Relaxed structures from a DFT study of these cases:
- the reaction GaCl3* + PMe3(g) → GaCl3(PMe3)* at a top Ga atom (originally bonded to 3 O) on bare β-Ga2O3(010)
- the reaction GaCl3(PMe3)* + 3 H* (on O) → Ga vacancy holding 3 H + GaCl3(PMe3)(g) at a top Ga atom (originally bonded to 3 O) on bare β-Ga2O3(010)
- the reaction Ga* + 3 HCl(g) + PMe3(g) → Ga vacancy holding 3 H + GaCl3(PMe3)(g) at a top Ga atom (originally bonded to 3 O) on bare β-Ga2O3(010)
- the etch reaction 1/2 Ga2O3(s) + 3 HCl(g) + PMe3(g) → GaCl3(PMe3)(g) + 1.5 H2O(g) of bulk Ga2O3 (C2/m)
- a top Ga atom (originally bonded to 3 O) carrying 3 Cl (the surface has 3 H on its O atoms) on bare β-Ga2O3(010)
- a top Ga atom (originally bonded to 3 O) carrying 3 Cl and 1 PMe3 (the surface has 3 H on its O atoms) on bare β-Ga2O3(010)

They can include metastable forms and reference structures, such as a clean host or a free molecule. Learned potentials proposed many of the starting structures, and made any amorphous part.

A slab (C3Cl3Ga48H12O72P), relaxed in r2SCAN+rVV10 with the first 40 atoms held:
139
Lattice="11.595 0 0 -2.9132 11.8541 0 0 0 27.5" pbc="T T F"
O 1.456 0.069 6.014
O 7.253 0.069 6.014
O 1.499 3.641 6.036
O 7.296 3.641 6.036
O 4.134 3.983 6
O 9.931 3.983 6
O -1.263 7.878 6
O 4.535 7.878 6
O 1.372 8.219 6.035
O 7.17 8.219 6.035
O 1.416 11.791 6.014
O 7.213 11.791 6.014
Ga 1.415 1.8 6.404
Ga 7.213 1.8 6.404
Ga -0.049 4.481 6.366
Ga 5.748 4.481 6.366
Ga 2.92 7.38 6.366
Ga 8.718 7.38 6.366
Ga 1.456 10.06 6.404
Ga 7.253 10.06 6.404
Ga 4.34 0.983 7.488
Ga 10.137 0.983 7.488
Ga 3.006 4.064 7.471
Ga 8.803 4.064 7.471
Ga -0.135 7.796 7.471
Ga 5.663 7.796 7.471
Ga -1.469 10.877 7.488
Ga 4.329 10.877 7.488
O 0.099 5.854 7.574
O 5.896 5.854 7.574
O 2.772 6.006 7.574
O 8.57 6.006 7.574
O 0.068 2.008 7.723
O 5.866 2.008 7.723
O 2.818 2.07 7.684
O 8.616 2.07 7.684
O 0.053 9.79 7.684
O 5.85 9.79 7.684
O 2.803 9.852 7.722
O 8.6 9.852 7.722
O 9.987 4.1 9.034
O -1.387 7.804 9.007
O 4.454 7.787 9.037
O 4.305 0.001 9.121
O 10.115 0.026 9.143
O 1.571 3.88 9.11
O 7.352 3.89 9.11
O 4.16 4.14 9.063
O 1.264 7.976 9.123
O -1.391 11.801 9.127
O 4.366 11.827 9.111
Ga 1.354 1.869 9.246
Ga 0.021 4.903 9.175
Ga 5.803 4.924 9.177
Ga 2.834 6.945 9.199
Ga 8.601 6.926 9.191
O 7.096 8.008 9.153
Ga 1.543 9.956 9.164
Ga 7.161 1.882 9.259
Ga 7.369 9.985 9.298
Ga 8.8 4.005 10.509
Ga 2.968 4.076 10.549
Ga -0.256 7.79 10.466
Ga 5.592 7.876 10.531
O 2.799 2.065 10.636
O 8.615 2.086 10.582
O 2.835 9.847 10.617
Ga 4.4 10.828 10.649
Ga 4.317 1.02 10.665
Ga 10.146 1.061 10.697
O 0.201 1.833 10.737
O 5.916 1.9 10.711
O 0.077 5.938 10.672
O 8.63 5.937 10.718
O 5.902 5.997 10.656
O 0.137 9.735 10.681
O 5.914 9.764 10.677
Ga -1.425 10.876 10.719
O 2.809 6.048 10.773
O 8.572 9.981 10.821
O 1.577 3.918 12.033
O 4.289 4.025 11.967
O 10.056 3.975 12.009
Ga 1.586 9.98 11.974
O 7.294 3.825 12.083
O -1.273 7.843 12.051
O 7.374 0.032 12.189
Ga 5.818 4.948 12.173
O 4.529 7.86 12.164
O 1.537 11.787 12.209
O 9.946 0.032 12.266
Ga 1.397 1.897 12.322
Ga 0.034 4.918 12.267
Ga 8.774 6.886 12.317
O -1.181 11.791 12.277
Ga 6.811 1.892 12.404
Ga 2.935 6.934 12.431
O 7.361 8.08 12.434
Ga 7.556 10.009 12.488
H 5.418 11.835 12.458
O 1.576 8.264 12.659
Ga 8.776 4.023 13.316
Ga 3.011 4.083 13.356
O 0.093 2.083 13.611
O 2.84 2.305 13.612
Ga -0.075 7.702 13.554
Ga 5.757 7.892 13.551
O 0.08 5.938 13.735
O 6.087 5.98 13.687
O 5.696 1.912 13.832
O 8.431 2.277 13.788
O 3.061 5.799 13.825
O 8.6 5.761 13.786
O 6.091 9.747 13.825
Ga 10.814 0.593 13.86
Ga 4.152 0.991 13.872
H 7.081 5.874 13.898
O 8.662 10.717 13.98
Ga -1.034 10.784 13.974
O -0.681 9.07 14.475
H 7.977 2.091 14.622
O 0.29 11.663 14.822
H 8.934 8.369 15.421
Cl 4.795 7.827 15.64
Ga 5.756 10.165 15.579
Cl 9.725 0.589 15.826
H 7.66 7.191 15.893
Cl 3.862 11.03 16.142
C 8.342 7.963 16.247
H -2.343 10.855 16.748
H 9.032 7.52 16.968
P 7.437 9.307 17.037
C 8.712 10.454 17.605
H -2.182 9.912 18.244
H 8.267 11.281 18.156
H 5.963 7.864 18.267
C 6.679 8.638 18.539
H 6.154 9.432 19.07
H 7.449 8.215 19.185

A slab (C3Cl3Ga48H12O72P), relaxed in r2SCAN+rVV10 with the first 40 atoms held:
139
Lattice="11.595 0 0 -2.9132 11.8541 0 0 0 27.5" pbc="T T F"
O 1.456 0.069 6.014
O 7.253 0.069 6.014
O 1.499 3.641 6.036
O 7.296 3.641 6.036
O 4.134 3.983 6
O 9.931 3.983 6
O -1.263 7.878 6
O 4.535 7.878 6
O 1.372 8.219 6.035
O 7.17 8.219 6.035
O 1.416 11.791 6.014
O 7.213 11.791 6.014
Ga 1.415 1.8 6.404
Ga 7.213 1.8 6.404
Ga -0.049 4.481 6.366
Ga 5.748 4.481 6.366
Ga 2.92 7.38 6.366
Ga 8.718 7.38 6.366
Ga 1.456 10.06 6.404
Ga 7.253 10.06 6.404
Ga 4.34 0.983 7.488
Ga 10.137 0.983 7.488
Ga 3.006 4.064 7.471
Ga 8.803 4.064 7.471
Ga -0.135 7.796 7.471
Ga 5.663 7.796 7.471
Ga -1.469 10.877 7.488
Ga 4.329 10.877 7.488
O 0.099 5.854 7.574
O 5.896 5.854 7.574
O 2.772 6.006 7.574
O 8.57 6.006 7.574
O 0.068 2.008 7.723
O 5.866 2.008 7.723
O 2.818 2.07 7.684
O 8.616 2.07 7.684
O 0.053 9.79 7.684
O 5.85 9.79 7.684
O 2.803 9.852 7.722
O 8.6 9.852 7.722
O -1.318 7.796 9.05
O 10.092 0.019 9.116
O 1.554 3.88 9.11
O 7.37 3.88 9.107
O 4.181 4.063 9.051
O 9.987 4.092 9.051
O 4.502 7.783 9.083
O 1.314 7.985 9.136
O 7.103 7.988 9.135
O -1.414 11.843 9.097
O 4.372 11.823 9.127
O 1.378 11.852 9.079
Ga 1.324 1.898 9.234
Ga 7.143 1.881 9.244
Ga 0.012 4.932 9.196
Ga 5.804 4.899 9.169
Ga 2.878 6.95 9.192
Ga 8.652 6.956 9.183
Ga 1.554 9.953 9.238
Ga 7.337 9.965 9.259
Ga 2.978 4.012 10.529
Ga 8.792 4.05 10.522
Ga -0.149 7.846 10.532
Ga 4.332 1.047 10.557
O 2.765 2.058 10.641
Ga 5.692 7.819 10.597
Ga -1.463 10.846 10.616
Ga 10.116 1.008 10.667
O 0.138 1.867 10.71
O 5.928 1.932 10.708
O 8.569 2.061 10.669
O 2.835 5.917 10.689
O 5.83 5.897 10.687
O 0.075 5.958 10.703
O 8.62 5.97 10.706
O 0.104 9.795 10.692
O 5.912 9.79 10.703
O 2.738 9.97 10.72
O 8.53 9.966 10.749
Ga 4.363 10.814 10.675
O 10.054 4.034 12.008
O 1.523 3.878 12.07
O 4.244 3.892 12.07
O 7.34 3.875 12.076
O 4.424 7.823 12.1
O -1.363 7.911 12.09
O 7.321 0.003 12.217
O 4.223 0.095 12.166
Ga 5.781 4.864 12.213
O 1.439 8.02 12.198
O 7.091 7.962 12.175
O -1.373 11.793 12.243
O 10.065 0.057 12.267
Ga 1.226 1.881 12.314
Ga 7.15 1.905 12.307
Ga 0.012 4.961 12.298
Ga 2.884 6.843 12.3
Ga 8.66 6.954 12.301
Ga 1.613 10.013 12.293
Ga 7.327 9.979 12.364
H 3.881 11.336 12.909
Ga 4.354 1.481 13.344
Ga 8.787 4.085 13.348
Ga 2.883 4.074 13.388
Ga -0.009 7.737 13.395
Ga -1.448 10.393 13.423
Ga 5.594 7.818 13.526
O 2.872 10.36 13.63
Ga 10.148 1.248 13.693
O 5.942 2.054 13.735
O 0.061 2.167 13.675
O 8.626 2.292 13.721
O 5.989 5.942 13.732
O 8.575 9.763 13.748
O 2.791 2.257 13.768
O 2.94 5.797 13.779
O 8.512 5.825 13.771
O -0.018 5.999 13.787
O 0.122 9.581 13.784
O 5.944 9.656 13.779
H 6.994 5.884 13.933
H 3.3 9.575 13.996
H 6.726 1.235 15.502
Cl 4.321 7.928 15.454
Ga 5.974 10.006 15.566
Cl 10.231 0.172 15.686
H 2.223 10.5 15.836
C 7.045 1.042 16.532
H 8.002 1.536 16.691
C 2.629 10.456 16.848
P 4.304 11.131 16.847
Cl 7.273 8.891 16.901
H 6.303 1.449 17.223
H 2.644 9.417 17.175
H 2.015 11.049 17.531
C 4.897 10.979 18.551
H 5.891 11.419 18.628
H 4.968 9.926 18.821
H 4.214 11.495 19.229

A slab (C3Cl3Ga48H12O72P), relaxed in r2SCAN+rVV10 with the first 40 atoms held:
139
Lattice="11.595 0 0 -2.9132 11.8541 0 0 0 27.5" pbc="T T F"
O 1.456 0.069 6.014
O 7.253 0.069 6.014
O 1.499 3.641 6.036
O 7.296 3.641 6.036
O 4.134 3.983 6
O 9.931 3.983 6
O -1.263 7.878 6
O 4.535 7.878 6
O 1.372 8.219 6.035
O 7.17 8.219 6.035
O 1.416 11.791 6.014
O 7.213 11.791 6.014
Ga 1.415 1.8 6.404
Ga 7.213 1.8 6.404
Ga -0.049 4.481 6.366
Ga 5.748 4.481 6.366
Ga 2.92 7.38 6.366
Ga 8.718 7.38 6.366
Ga 1.456 10.06 6.404
Ga 7.253 10.06 6.404
Ga 4.34 0.983 7.488
Ga 10.137 0.983 7.488
Ga 3.006 4.064 7.471
Ga 8.803 4.064 7.471
Ga -0.135 7.796 7.471
Ga 5.663 7.796 7.471
Ga -1.469 10.877 7.488
Ga 4.329 10.877 7.488
O 0.099 5.854 7.574
O 5.896 5.854 7.574
O 2.772 6.006 7.574
O 8.57 6.006 7.574
O 0.068 2.008 7.723
O 5.866 2.008 7.723
O 2.818 2.07 7.684
O 8.616 2.07 7.684
O 0.053 9.79 7.684
O 5.85 9.79 7.684
O 2.803 9.852 7.722
O 8.6 9.852 7.722
O 10.004 4.093 9.035
O -1.361 7.792 9.035
O 10.102 0.022 9.138
O 1.564 3.892 9.112
O 7.395 3.91 9.076
O 4.164 4.13 9.063
O 4.455 7.787 9.051
O 1.275 7.975 9.146
O -1.398 11.813 9.114
O 1.395 11.843 9.064
O 4.352 11.807 9.132
Ga 1.342 1.883 9.237
Ga 7.213 1.879 9.225
Ga 0.021 4.925 9.184
Ga 5.818 4.9 9.171
Ga 2.84 6.936 9.212
Ga 8.613 6.933 9.191
O 7.09 7.999 9.155
Ga 1.576 9.946 9.233
Ga 7.345 9.975 9.281
Ga 4.369 1.163 10.468
Ga 8.817 4.016 10.509
Ga 2.964 4.078 10.549
Ga -0.223 7.798 10.506
Ga 5.593 7.849 10.55
O 2.787 2.084 10.594
O 5.955 2.052 10.619
O 8.625 2.089 10.588
Ga 10.144 1.051 10.693
O 0.2 1.816 10.741
O 0.089 5.928 10.705
O 8.644 5.94 10.718
O 5.896 5.966 10.658
O 0.134 9.744 10.729
O 2.784 9.814 10.737
O 5.9 9.754 10.709
Ga -1.432 10.85 10.669
Ga 4.339 10.79 10.676
O 2.805 6.018 10.784
O 8.556 9.963 10.791
O 4.6 0.084 11.895
O 4.302 3.954 11.971
O 10.07 3.953 12.015
O 1.595 3.844 12.077
O 7.316 3.841 12.086
O -1.268 7.848 12.084
O 7.388 0.056 12.166
Ga 5.808 4.928 12.179
O 4.501 7.801 12.169
Ga 1.493 10.094 12.172
O 9.944 0.017 12.259
Ga 1.398 1.834 12.307
Ga 6.847 1.913 12.321
Ga 0.058 4.873 12.28
Ga 8.772 6.893 12.316
O -1.206 11.738 12.25
H 8.349 0.011 12.421
O 7.314 8.042 12.389
Ga 7.472 9.972 12.415
Ga 2.888 6.9 12.463
O 1.523 8.221 12.681
Ga 8.794 4.027 13.327
Ga 3.045 3.961 13.368
Ga 5.723 7.849 13.55
Ga 4.267 0.867 13.566
O 0.144 2.006 13.645
O 2.89 2.132 13.628
Ga -0.077 7.626 13.606
O 6.09 5.951 13.703
Ga 10.845 0.519 13.845
O 5.752 1.866 13.782
O 8.469 2.289 13.812
O 3.064 5.696 13.812
O 8.601 5.769 13.783
O 0.075 5.859 13.768
O 6.061 9.706 13.819
Ga -1.065 10.495 13.782
H 7.093 5.861 13.89
O 8.659 10.627 13.92
O 0.777 10.934 13.938
H 7.913 2.119 14.587
O -0.881 8.874 14.589
H 8.805 8.112 15.496
Cl 4.679 7.81 15.599
Ga 5.733 10.122 15.573
Cl 9.757 0.49 15.808
H 7.451 7.025 15.973
C 8.174 7.762 16.319
Cl 3.893 11.009 16.276
H -2.359 10.581 16.726
H 8.825 7.298 17.064
P 7.337 9.176 17.057
C 8.674 10.261 17.603
H 8.28 11.138 18.113
H 5.754 7.866 18.293
H -2.258 9.703 18.268
C 6.507 8.605 18.561
H 6.015 9.446 19.049
H 7.234 8.16 19.243

A slab (C3Cl3Ga48H12O72P), relaxed in r2SCAN+rVV10 with the first 40 atoms held:
139
Lattice="11.595 0 0 -2.9132 11.8541 0 0 0 27.5" pbc="T T F"
O 1.456 0.069 6.014
O 7.253 0.069 6.014
O 1.499 3.641 6.036
O 7.296 3.641 6.036
O 4.134 3.983 6
O 9.931 3.983 6
O -1.263 7.878 6
O 4.535 7.878 6
O 1.372 8.219 6.035
O 7.17 8.219 6.035
O 1.416 11.791 6.014
O 7.213 11.791 6.014
Ga 1.415 1.8 6.404
Ga 7.213 1.8 6.404
Ga -0.049 4.481 6.366
Ga 5.748 4.481 6.366
Ga 2.92 7.38 6.366
Ga 8.718 7.38 6.366
Ga 1.456 10.06 6.404
Ga 7.253 10.06 6.404
Ga 4.34 0.983 7.488
Ga 10.137 0.983 7.488
Ga 3.006 4.064 7.471
Ga 8.803 4.064 7.471
Ga -0.135 7.796 7.471
Ga 5.663 7.796 7.471
Ga -1.469 10.877 7.488
Ga 4.329 10.877 7.488
O 0.099 5.854 7.574
O 5.896 5.854 7.574
O 2.772 6.006 7.574
O 8.57 6.006 7.574
O 0.068 2.008 7.723
O 5.866 2.008 7.723
O 2.818 2.07 7.684
O 8.616 2.07 7.684
O 0.053 9.79 7.684
O 5.85 9.79 7.684
O 2.803 9.852 7.722
O 8.6 9.852 7.722
O 9.994 4.085 9.038
O 4.292 0 9.087
O 10.095 0.011 9.114
O 1.561 3.886 9.108
O 7.367 3.876 9.092
O 4.177 4.058 9.053
O -1.317 7.803 9.057
O 4.508 7.795 9.102
O 1.309 7.985 9.134
O 7.104 7.996 9.145
O -1.414 11.825 9.112
O 4.373 11.82 9.121
Ga 1.336 1.889 9.222
Ga 7.143 1.878 9.243
Ga 0.012 4.936 9.199
Ga 5.802 4.893 9.155
Ga 2.879 6.961 9.194
Ga 8.653 6.963 9.177
Ga 1.543 9.953 9.236
Ga 7.346 9.962 9.255
Ga 2.969 4.03 10.53
Ga 8.796 4.036 10.504
Ga -0.146 7.841 10.544
Ga 4.335 1.036 10.578
O 8.578 2.047 10.642
Ga 5.693 7.807 10.624
Ga 10.133 1.021 10.655
O 0.157 1.869 10.689
O 5.931 1.92 10.709
O 2.755 2.035 10.656
O 5.829 5.892 10.668
O 0.077 5.957 10.71
O 2.876 5.952 10.707
O 8.625 5.956 10.679
O 0.103 9.793 10.703
O 5.904 9.789 10.716
O 2.736 9.955 10.714
Ga -1.465 10.844 10.65
Ga 4.348 10.816 10.663
O 8.513 9.981 10.775
O 7.372 3.848 12.028
O 1.58 3.924 12.035
O 4.232 3.863 12.042
O 10.05 4.047 11.974
Ga 5.79 4.781 12.137
O -1.375 7.926 12.114
O 4.224 0.086 12.199
O 4.487 7.835 12.228
O 7.149 7.941 12.162
O 1.445 8.011 12.207
O 4.409 11.85 12.208
O 10.078 0.1 12.27
Ga 1.287 1.901 12.272
Ga 7.175 1.894 12.314
Ga 0.025 4.922 12.304
Ga 2.924 6.861 12.331
Ga 8.69 6.893 12.285
Ga 1.614 9.999 12.301
Ga 7.233 10.019 12.311
O -1.408 11.769 12.299
H 3.856 11.352 12.892
Ga 8.801 4.074 13.336
Ga 4.371 1.493 13.367
Ga 2.909 4.098 13.394
Ga -0.004 7.718 13.404
O 0.064 2.351 13.53
H 3.638 9.576 13.537
Ga -1.475 10.399 13.516
O 5.941 5.814 13.643
Ga 5.807 7.766 13.566
O 2.934 10.235 13.599
Ga 10.217 1.33 13.669
O 5.96 2.075 13.722
O 8.643 2.29 13.702
O 2.799 2.272 13.757
O 2.975 5.819 13.816
O 8.522 5.8 13.762
O -0.007 5.98 13.78
O 0.091 9.568 13.794
O 5.997 9.65 13.799
O 8.464 9.89 13.824
H 6.902 5.74 13.934
H 3.859 11.757 15.223
Ga 7.111 9.859 15.372
Cl 10.568 0.474 15.683
Cl 6.327 7.518 15.795
H 7.891 1.013 16.029
H 3.47 9.092 16.035
C 7.236 0.158 16.177
Cl 8.785 9.486 16.813
P 5.221 10.56 16.778
H 6.451 0.418 16.89
C 3.888 9.35 17.008
H 4.26 8.448 17.487
H 3.1 9.799 17.617
H 6.515 11.773 18.402
C 5.794 10.956 18.451
H 6.295 10.085 18.873
H 4.955 11.245 19.084

A slab (C3Cl3Ga48H12O72P), relaxed in r2SCAN+rVV10 with the first 40 atoms held:
139
Lattice="11.595 0 0 -2.9132 11.8541 0 0 0 27.5" pbc="T T F"
O 1.456 0.069 6.014
O 7.253 0.069 6.014
O 1.499 3.641 6.036
O 7.296 3.641 6.036
O 4.134 3.983 6
O 9.931 3.983 6
O -1.263 7.878 6
O 4.535 7.878 6
O 1.372 8.219 6.035
O 7.17 8.219 6.035
O 1.416 11.791 6.014
O 7.213 11.791 6.014
Ga 1.415 1.8 6.404
Ga 7.213 1.8 6.404
Ga -0.049 4.481 6.366
Ga 5.748 4.481 6.366
Ga 2.92 7.38 6.366
Ga 8.718 7.38 6.366
Ga 1.456 10.06 6.404
Ga 7.253 10.06 6.404
Ga 4.34 0.983 7.488
Ga 10.137 0.983 7.488
Ga 3.006 4.064 7.471
Ga 8.803 4.064 7.471
Ga -0.135 7.796 7.471
Ga 5.663 7.796 7.471
Ga -1.469 10.877 7.488
Ga 4.329 10.877 7.488
O 0.099 5.854 7.574
O 5.896 5.854 7.574
O 2.772 6.006 7.574
O 8.57 6.006 7.574
O 0.068 2.008 7.723
O 5.866 2.008 7.723
O 2.818 2.07 7.684
O 8.616 2.07 7.684
O 0.053 9.79 7.684
O 5.85 9.79 7.684
O 2.803 9.852 7.722
O 8.6 9.852 7.722
O 4.174 4.105 9.047
O 9.982 4.087 9.032
O -1.329 7.786 9.044
O 4.306 0.004 9.103
O 10.095 0.01 9.114
O 1.547 3.875 9.113
O 7.347 3.878 9.101
O 4.479 7.797 9.086
O 1.292 7.992 9.127
O -1.407 11.836 9.121
O 4.363 11.795 9.13
Ga 0.004 4.916 9.178
Ga 5.802 4.924 9.181
Ga 8.647 6.948 9.182
Ga 2.849 6.951 9.195
O 7.099 7.996 9.154
Ga 1.542 9.959 9.205
Ga 7.328 9.969 9.213
Ga 1.339 1.885 9.259
Ga 7.149 1.866 9.254
Ga 2.959 4.026 10.52
Ga 8.786 4.003 10.499
Ga -0.178 7.812 10.546
Ga 4.325 1.045 10.622
O 2.783 2.062 10.607
O 8.605 2.06 10.587
Ga 5.648 7.843 10.59
O 0.057 9.794 10.638
Ga 10.114 1.019 10.66
O 5.948 1.871 10.724
O 0.065 5.946 10.665
O 5.844 5.94 10.708
O 8.58 5.927 10.683
O 2.841 5.966 10.718
O 5.909 9.782 10.71
O 8.612 9.981 10.657
Ga 4.306 10.783 10.669
Ga -1.424 10.956 10.729
O 0.159 1.804 10.767
O 2.703 9.912 10.75
O 7.312 3.806 12.038
O 4.208 3.943 11.986
O 10.061 4.018 11.983
O 1.483 3.894 12.068
O -1.402 7.843 12.064
Ga 1.304 9.963 12.117
O 4.308 0.006 12.185
Ga 5.77 4.801 12.178
O 4.493 7.877 12.231
O 1.385 8.011 12.21
O 7.196 8.046 12.238
Ga 7.598 9.969 12.183
O 4.423 11.808 12.233
O 7.016 11.811 12.248
Ga 0.001 5.001 12.274
Ga 8.684 6.842 12.292
Ga 2.876 6.91 12.335
Ga 1.185 1.925 12.436
Ga 6.953 1.868 12.405
H 5.383 11.719 12.444
O -1.368 11.845 12.371
Ga 8.777 3.968 13.296
Ga 2.912 4.12 13.347
Ga 5.785 7.654 13.527
Ga -0.2 7.774 13.527
Ga 4.189 1.203 13.648
O 8.548 2.196 13.648
O 0.114 9.623 13.604
O 5.719 2.084 13.725
O 2.714 2.341 13.691
O 8.478 5.705 13.739
O 5.997 5.802 13.738
O 8.638 10.049 13.738
Ga 10.035 1.089 13.807
O -0.056 1.995 13.779
O 3.05 5.84 13.789
O 0.049 6.004 13.751
H 7.017 5.724 13.926
Ga -1.161 10.915 14.017
O 3.389 0.011 14.827
O 6.29 8.577 14.933
Ga 7.889 9.403 15.304
Cl 6.376 11.644 15.44
Cl -1.718 7.885 15.469
H 3.051 0.484 15.597
Cl -1.958 11.308 16.143
H 6.319 6.943 17.053
H 8.036 6.601 17.317
P 7.526 8.929 17.588
H 5.227 9.571 17.568
C 7.176 7.158 17.69
C 6.061 9.76 18.244
H 6.237 10.834 18.285
H -1.814 8.776 18.366
H 6.964 6.868 18.721
C 8.876 9.252 18.744
H 9.053 10.324 18.809
H 5.825 9.384 19.241
H 8.629 8.854 19.73

A slab (C3Cl3Ga48H12O72P), relaxed in r2SCAN+rVV10 with the first 40 atoms held:
139
Lattice="11.595 0 0 -2.9132 11.8541 0 0 0 27.5" pbc="T T F"
O 1.456 0.069 6.014
O 7.253 0.069 6.014
O 1.499 3.641 6.036
O 7.296 3.641 6.036
O 4.134 3.983 6
O 9.931 3.983 6
O -1.263 7.878 6
O 4.535 7.878 6
O 1.372 8.219 6.035
O 7.17 8.219 6.035
O 1.416 11.791 6.014
O 7.213 11.791 6.014
Ga 1.415 1.8 6.404
Ga 7.213 1.8 6.404
Ga -0.049 4.481 6.366
Ga 5.748 4.481 6.366
Ga 2.92 7.38 6.366
Ga 8.718 7.38 6.366
Ga 1.456 10.06 6.404
Ga 7.253 10.06 6.404
Ga 4.34 0.983 7.488
Ga 10.137 0.983 7.488
Ga 3.006 4.064 7.471
Ga 8.803 4.064 7.471
Ga -0.135 7.796 7.471
Ga 5.663 7.796 7.471
Ga -1.469 10.877 7.488
Ga 4.329 10.877 7.488
O 0.099 5.854 7.574
O 5.896 5.854 7.574
O 2.772 6.006 7.574
O 8.57 6.006 7.574
O 0.068 2.008 7.723
O 5.866 2.008 7.723
O 2.818 2.07 7.684
O 8.616 2.07 7.684
O 0.053 9.79 7.684
O 5.85 9.79 7.684
O 2.803 9.852 7.722
O 8.6 9.852 7.722
O 4.174 4.104 9.047
O 9.982 4.086 9.032
O -1.328 7.785 9.047
O 4.306 0.004 9.103
O 10.095 0.01 9.114
O 1.547 3.875 9.112
O 7.347 3.878 9.102
O 4.479 7.798 9.085
O 1.293 7.992 9.126
O -1.408 11.836 9.121
O 4.363 11.795 9.13
Ga 0.004 4.916 9.177
Ga 5.802 4.923 9.181
Ga 8.648 6.949 9.183
Ga 2.849 6.951 9.195
O 7.099 7.996 9.154
Ga 1.541 9.958 9.205
Ga 7.328 9.969 9.213
Ga 1.339 1.885 9.259
Ga 7.148 1.866 9.254
Ga 2.959 4.025 10.52
Ga 8.787 4.003 10.499
Ga -0.176 7.812 10.549
Ga 4.324 1.045 10.622
O 2.782 2.062 10.608
O 8.605 2.06 10.586
Ga 5.647 7.843 10.589
O 0.056 9.794 10.637
Ga 10.113 1.019 10.659
O 5.947 1.871 10.725
O 0.063 5.945 10.665
O 5.844 5.94 10.708
O 8.579 5.927 10.683
O 2.84 5.965 10.717
O 5.909 9.783 10.711
O 8.611 9.981 10.657
Ga 4.306 10.783 10.67
Ga -1.425 10.955 10.728
O 0.158 1.805 10.767
O 2.703 9.913 10.75
O 7.31 3.805 12.041
O 4.207 3.943 11.987
O 10.06 4.017 11.985
O 1.482 3.893 12.068
O -1.404 7.843 12.065
Ga 1.302 9.962 12.117
O 4.308 0.006 12.186
Ga 5.769 4.802 12.178
O 4.49 7.877 12.228
O 1.38 8.01 12.204
O 7.193 8.045 12.236
Ga 7.594 9.968 12.18
O 4.423 11.809 12.233
O 7.014 11.812 12.248
Ga 0 5 12.274
Ga 8.682 6.842 12.291
Ga 2.872 6.911 12.332
Ga 1.186 1.925 12.435
Ga 6.951 1.868 12.407
H 5.385 11.721 12.442
O -1.368 11.845 12.37
Ga 8.776 3.968 13.297
Ga 2.911 4.121 13.347
Ga 5.781 7.655 13.524
Ga -0.208 7.774 13.534
Ga 4.186 1.203 13.648
O 0.114 9.623 13.603
O 5.718 2.081 13.729
O 8.547 2.197 13.651
O 2.714 2.343 13.692
O 8.476 5.706 13.738
O 5.996 5.804 13.738
O 8.634 10.051 13.735
Ga 10.035 1.091 13.805
O -0.053 1.992 13.781
O 3.05 5.842 13.787
O 0.051 6.003 13.75
H 7.017 5.726 13.925
Ga -1.163 10.914 14.017
O 3.382 0.013 14.828
O 6.282 8.587 14.926
Ga 7.874 9.423 15.303
Cl 6.379 11.645 15.445
Cl -1.709 7.89 15.466
H 3.043 0.49 15.595
Cl -1.961 11.297 16.146
H 6.434 6.863 16.977
H 8.147 6.607 17.347
H 5.181 9.43 17.499
P 7.506 8.907 17.576
C 7.24 7.121 17.664
C 5.986 9.661 18.198
H 6.103 10.743 18.245
H -1.84 8.893 18.386
H 6.977 6.824 18.681
C 8.813 9.291 18.762
H 8.911 10.371 18.858
H 5.745 9.27 19.188
H 8.582 8.85 19.733
